Relaxed surfaces of CoNiAsGe (Pmn21)

Miller indices refer to the conventional cell with roughly a = 3.5 Å, b = 5.3 Å, c = 5.8 Å. A slab's termination, or an adsorbate's site, needn't be the most stable one. Unless it was free, the lattice is the bulk crystal's, which may come from another functional.

A (101) slab (6 As, 6 Co, 6 Ge and 6 Ni atoms), relaxed in RPBE with the first 12 atoms held:
24
Lattice="5.3652 0 0 0 6.8824 0 0 0 22.0902" pbc="T T F"
Ge 3.015 1.042 5.801
Ge 2.351 4.483 5.801
Co 1.357 2.472 6.762
Co 4.008 5.914 6.762
Ni 3.972 3.102 6.944
Ni 1.393 6.543 6.944
As 5.061 1.072 7.669
As 0.305 4.513 7.669
Ge 2.392 2.843 8.779
Ge 2.973 6.284 8.779
Co 1.305 0.859 9.642
Co 4.061 4.3 9.642
Ni 3.986 1.375 9.92
Ni 1.379 4.816 9.92
As 0.237 2.834 10.738
As 5.128 6.275 10.738
Ge 2.354 1.182 11.877
Ge 3.011 4.623 11.877
Co 4.157 2.591 12.592
Co 1.209 6.032 12.592
Ni 1.307 3.235 12.801
Ni 4.058 6.676 12.801
As 0.354 1.187 13.784
As 5.011 4.628 13.784

A (101) slab (6 As, 6 Co, 6 Ge and 6 Ni atoms), relaxed in RPBE with the first 12 atoms held:
24
Lattice="5.3652 0 0 0 6.8824 0 0 0 22.0902" pbc="T T F"
As 0.36 1.168 5.759
As 5.006 4.609 5.759
Ni 1.321 3.22 6.713
Ni 4.045 6.661 6.713
Co 4.163 2.58 6.954
Co 1.202 6.021 6.954
Ge 2.361 1.165 7.688
Ge 3.004 4.606 7.688
As 0.296 2.832 8.779
As 5.07 6.273 8.779
Ni 4.004 1.419 9.616
Ni 1.361 4.86 9.616
Co 1.281 0.898 9.917
Co 4.084 4.339 9.917
Ge 2.447 2.857 10.721
Ge 2.918 6.299 10.721
As 5.048 1.066 11.892
As 0.318 4.507 11.892
Ni 3.977 3.1 12.593
Ni 1.389 6.541 12.593
Co 1.37 2.465 12.732
Co 3.995 5.906 12.732
Ge 3.007 1.035 13.738
Ge 2.359 4.476 13.738

A (101) slab with H added as an adsorbate (12 As, 12 Co, 12 Ge, 1 H and 12 Ni atoms), relaxed in RPBE with the first 24 atoms held:
49
Lattice="5.3652 6.8824 0 -5.3652 6.8824 0 0 0 22.0902" pbc="T T F"
Ge -3.015 4.483 5.801
Ge 2.351 4.483 5.801
Ge -2.351 7.924 5.801
Ge 3.015 7.924 5.801
Co 1.357 2.472 6.762
Co -1.357 5.914 6.762
Co 4.008 5.914 6.762
Co 1.357 9.355 6.762
Ni -1.393 3.102 6.944
Ni -3.972 6.543 6.944
Ni 1.393 6.543 6.944
Ni -1.393 9.984 6.944
As -0.305 1.072 7.669
As 0.305 4.513 7.669
As -0.305 7.954 7.669
As 0.305 11.396 7.669
Ge -2.392 6.284 8.779
Ge 2.973 6.284 8.779
Ge -2.973 9.725 8.779
Ge 2.392 9.725 8.779
Co -1.305 4.3 9.642
Co -4.061 7.741 9.642
Co 1.305 7.741 9.642
Co -1.305 11.182 9.642
Ni 1.378 4.828 9.932
Ni -1.378 8.252 9.928
Ni 3.996 8.268 9.898
Ni 1.372 11.705 9.93
As 0.244 2.832 10.739
As -0.244 6.275 10.742
As 0.233 9.717 10.742
As -0.258 13.159 10.76
Ge 3.014 4.55 11.833
Ge 2.366 8.101 11.831
Ge -2.349 4.648 11.902
Ge -3.012 8.026 11.9
Co -1.205 2.604 12.581
Co -4.207 6.012 12.608
Co 1.332 6.056 12.647
Co -1.21 9.448 12.603
Ni 1.309 3.2 12.809
Ni -1.24 6.687 12.816
Ni 1.319 10.114 12.795
Ni 3.966 6.605 12.882
H 2.523 6.316 13.731
As 0.308 1.164 13.787
As -0.312 4.637 13.793
As 0.37 8.11 13.822
As -0.351 11.442 13.815

A (101) slab with H added as an adsorbate (12 As, 12 Co, 12 Ge, 1 H and 12 Ni atoms), relaxed in RPBE with the first 24 atoms held:
49
Lattice="5.3652 6.8824 0 -5.3652 6.8824 0 0 0 22.0902" pbc="T T F"
As 0.36 1.168 5.759
As -0.36 4.609 5.759
As 0.36 8.05 5.759
As -0.36 11.491 5.759
Ni 1.321 3.22 6.713
Ni -1.321 6.661 6.713
Ni 4.045 6.661 6.713
Ni 1.321 10.102 6.713
Co -1.202 2.58 6.954
Co -4.163 6.021 6.954
Co 1.202 6.021 6.954
Co -1.202 9.462 6.954
Ge -2.361 4.606 7.688
Ge 3.004 4.606 7.688
Ge -3.004 8.047 7.688
Ge 2.361 8.047 7.688
As 0.296 2.832 8.779
As -0.296 6.273 8.779
As 0.296 9.714 8.779
As -0.296 13.156 8.779
Ni 1.361 4.86 9.616
Ni -1.361 8.301 9.616
Ni 4.004 8.301 9.616
Ni 1.361 11.742 9.616
Co -1.281 4.341 9.934
Co -4.077 7.785 9.93
Co 1.281 7.781 9.933
Co -1.283 11.234 9.927
Ge -2.905 9.741 10.727
Ge 2.449 9.737 10.729
Ge -2.436 6.301 10.75
Ge 2.893 6.296 10.76
As 0.312 4.471 11.838
As -0.307 7.996 11.831
As -0.317 1.041 11.896
As 0.319 11.41 11.906
Ni -1.382 3.077 12.6
Ni -3.938 6.553 12.616
Ni -1.382 9.992 12.612
Co 1.361 2.465 12.727
Ni 1.294 6.513 12.721
Co 1.379 9.373 12.75
Co -1.291 5.938 12.829
Co 3.961 5.892 12.763
Ge -2.969 4.488 13.743
Ge 3.002 7.916 13.746
Ge -2.349 7.962 13.748
Ge 2.351 4.443 13.783
H 0 6.258 13.79

A (101) slab with O added as an adsorbate (12 As, 12 Co, 12 Ge, 12 Ni and 1 O atoms), relaxed in RPBE with the first 24 atoms held:
49
Lattice="5.3652 6.8824 0 -5.3652 6.8824 0 0 0 22.0902" pbc="T T F"
As 0.36 1.168 5.759
As -0.36 4.609 5.759
As 0.36 8.05 5.759
As -0.36 11.491 5.759
Ni 1.321 3.22 6.713
Ni -1.321 6.661 6.713
Ni 4.045 6.661 6.713
Ni 1.321 10.102 6.713
Co -1.202 2.58 6.954
Co -4.163 6.021 6.954
Co 1.202 6.021 6.954
Co -1.202 9.462 6.954
Ge -2.361 4.606 7.688
Ge 3.004 4.606 7.688
Ge -3.004 8.047 7.688
Ge 2.361 8.047 7.688
As 0.296 2.832 8.779
As -0.296 6.273 8.779
As 0.296 9.714 8.779
As -0.296 13.156 8.779
Ni 1.361 4.86 9.616
Ni -1.361 8.301 9.616
Ni 4.004 8.301 9.616
Ni 1.361 11.742 9.616
Co -1.28 4.355 9.926
Co -4.077 7.76 9.894
Co 1.283 7.784 9.906
Co -1.276 11.228 9.937
Ge 2.915 6.297 10.722
Ge 2.448 9.745 10.716
Ge -2.486 6.289 10.809
Ge -2.903 9.73 10.786
As -0.287 1.05 11.808
As 0.332 4.492 11.878
As -0.315 7.946 11.863
As 0.335 11.388 11.913
Ni -1.366 3.063 12.561
Ni 1.395 6.542 12.587
Co 4.021 5.922 12.721
Co 1.385 9.336 12.732
Ni -1.359 9.956 12.699
Co 1.358 2.536 12.822
Co -1.327 5.896 12.769
Ni -3.986 6.48 12.778
Ge -2.947 4.431 13.72
Ge 2.392 4.524 13.716
Ge 3.045 7.915 13.705
O -3.808 7.968 14.068
Ge -1.941 7.921 14.153

A (101) slab with O added as an adsorbate (12 As, 12 Co, 12 Ge, 12 Ni and 1 O atoms), relaxed in RPBE with the first 24 atoms held:
49
Lattice="5.3652 6.8824 0 -5.3652 6.8824 0 0 0 22.0902" pbc="T T F"
As 0.36 1.168 5.759
As -0.36 4.609 5.759
As 0.36 8.05 5.759
As -0.36 11.491 5.759
Ni 1.321 3.22 6.713
Ni -1.321 6.661 6.713
Ni 4.045 6.661 6.713
Ni 1.321 10.102 6.713
Co -1.202 2.58 6.954
Co -4.163 6.021 6.954
Co 1.202 6.021 6.954
Co -1.202 9.462 6.954
Ge -2.361 4.606 7.688
Ge 3.004 4.606 7.688
Ge -3.004 8.047 7.688
Ge 2.361 8.047 7.688
As 0.296 2.832 8.779
As -0.296 6.273 8.779
As 0.296 9.714 8.779
As -0.296 13.156 8.779
Ni 1.361 4.86 9.616
Ni -1.361 8.301 9.616
Ni 4.004 8.301 9.616
Ni 1.361 11.742 9.616
Co -4.096 7.772 9.917
Co 1.295 7.778 9.9
Co -1.287 11.211 9.915
Co -1.266 4.361 9.985
Ge -2.454 6.313 10.74
Ge 2.925 6.291 10.713
Ge -2.931 9.736 10.729
Ge 2.455 9.739 10.718
As -0.298 7.926 11.821
As -0.315 1.05 11.877
As 0.337 4.473 11.917
As 0.302 11.347 11.874
Ni -1.393 3.068 12.615
Ni -3.998 6.492 12.595
Ni 1.405 6.523 12.567
Ni -1.396 9.931 12.606
Co 4.002 5.884 12.723
Co 1.364 9.307 12.703
Co 1.36 2.471 12.776
Co -1.35 5.859 12.778
Ge -3.063 4.439 13.744
Ge 3.011 7.898 13.737
Ge 2.381 4.476 13.753
Ge -2.458 7.934 13.767
O -1.288 6.832 14.51

A (101) slab with O added as an adsorbate (12 As, 12 Co, 12 Ge, 12 Ni and 1 O atoms), relaxed in RPBE with the first 24 atoms held:
49
Lattice="5.3652 6.8824 0 -5.3652 6.8824 0 0 0 22.0902" pbc="T T F"
As 0.36 1.168 5.759
As -0.36 4.609 5.759
As 0.36 8.05 5.759
As -0.36 11.491 5.759
Ni 1.321 3.22 6.713
Ni -1.321 6.661 6.713
Ni 4.045 6.661 6.713
Ni 1.321 10.102 6.713
Co -1.202 2.58 6.954
Co -4.163 6.021 6.954
Co 1.202 6.021 6.954
Co -1.202 9.462 6.954
Ge -2.361 4.606 7.688
Ge 3.004 4.606 7.688
Ge -3.004 8.047 7.688
Ge 2.361 8.047 7.688
As 0.296 2.832 8.779
As -0.296 6.273 8.779
As 0.296 9.714 8.779
As -0.296 13.156 8.779
Ni 1.361 4.86 9.616
Ni -1.361 8.301 9.616
Ni 4.004 8.301 9.616
Ni 1.361 11.742 9.616
Co -1.282 4.336 9.911
Co -4.082 7.772 9.894
Co 1.282 7.782 9.902
Co -1.278 11.214 9.908
Ge -2.445 6.294 10.714
Ge 2.917 6.298 10.718
Ge -2.916 9.737 10.725
Ge 2.44 9.742 10.72
As -0.319 1.064 11.877
As 0.338 4.508 11.92
As -0.324 7.959 11.891
As 0.296 11.376 11.891
Ni -1.396 3.108 12.573
Ni -3.988 6.52 12.574
Ni 1.382 6.558 12.566
Ni -1.413 9.972 12.64
Co 1.348 2.452 12.697
Co -1.377 5.906 12.725
Co 4.002 5.934 12.734
Co 1.362 9.36 12.739
Ge -3.009 4.477 13.729
Ge -2.373 7.922 13.688
Ge 3.003 7.918 13.69
Ge 2.46 4.525 13.889
O 1.733 4.4 15.402

A (101) slab (12 As, 12 Co, 12 Ge and 12 Ni atoms), relaxed in RPBE with the first 24 atoms held:
48
Lattice="5.3652 6.8824 0 -5.3652 6.8824 0 0 0 22.0902" pbc="T T F"
As 0.36 1.168 5.759
As -0.36 4.609 5.759
As 0.36 8.05 5.759
As -0.36 11.491 5.759
Ni 1.321 3.22 6.713
Ni -1.321 6.661 6.713
Ni 4.045 6.661 6.713
Ni 1.321 10.102 6.713
Co -1.202 2.58 6.954
Co -4.163 6.021 6.954
Co 1.202 6.021 6.954
Co -1.202 9.462 6.954
Ge -2.361 4.606 7.688
Ge 3.004 4.606 7.688
Ge -3.004 8.047 7.688
Ge 2.361 8.047 7.688
As 0.296 2.832 8.779
As -0.296 6.273 8.779
As 0.296 9.714 8.779
As -0.296 13.156 8.779
Ni 1.361 4.86 9.616
Ni -1.361 8.301 9.616
Ni 4.004 8.301 9.616
Ni 1.361 11.742 9.616
Co -1.282 4.339 9.917
Co -4.084 7.782 9.918
Co 1.281 7.781 9.916
Co -1.281 11.223 9.918
Ge -2.448 6.298 10.722
Ge 2.917 6.299 10.722
Ge -2.917 9.74 10.72
Ge 2.448 9.739 10.721
As -0.321 1.061 11.892
As 0.316 4.503 11.892
As -0.319 7.944 11.892
As 0.317 11.385 11.891
Ni -1.39 3.095 12.594
Ni -3.98 6.535 12.593
Ni 1.387 6.536 12.595
Ni -1.39 9.976 12.593
Co 1.368 2.459 12.726
Co -1.372 5.901 12.732
Co 3.994 5.899 12.73
Co 1.369 9.341 12.729
Ge -3.009 4.472 13.738
Ge 2.357 4.47 13.738
Ge -2.361 7.912 13.736
Ge 3.006 7.912 13.739
